Relaxed crystal structures

ZrSnO4 (P2/c), relaxed in PBEsol:
{"group": "P2/c", "cell": {"a": 4.876, "b": 5.723, "c": 5.235, "beta": 88.28}, "sites": [["Zr", "2e", 0, 0.179, 0.25], ["Sn", "2f", 0.5, 0.6694, 0.25], ["O", "4g", 0.2726, 0.3947, 0.4291], ["O", "4g", 0.227, 0.1053, 0.9175]]}
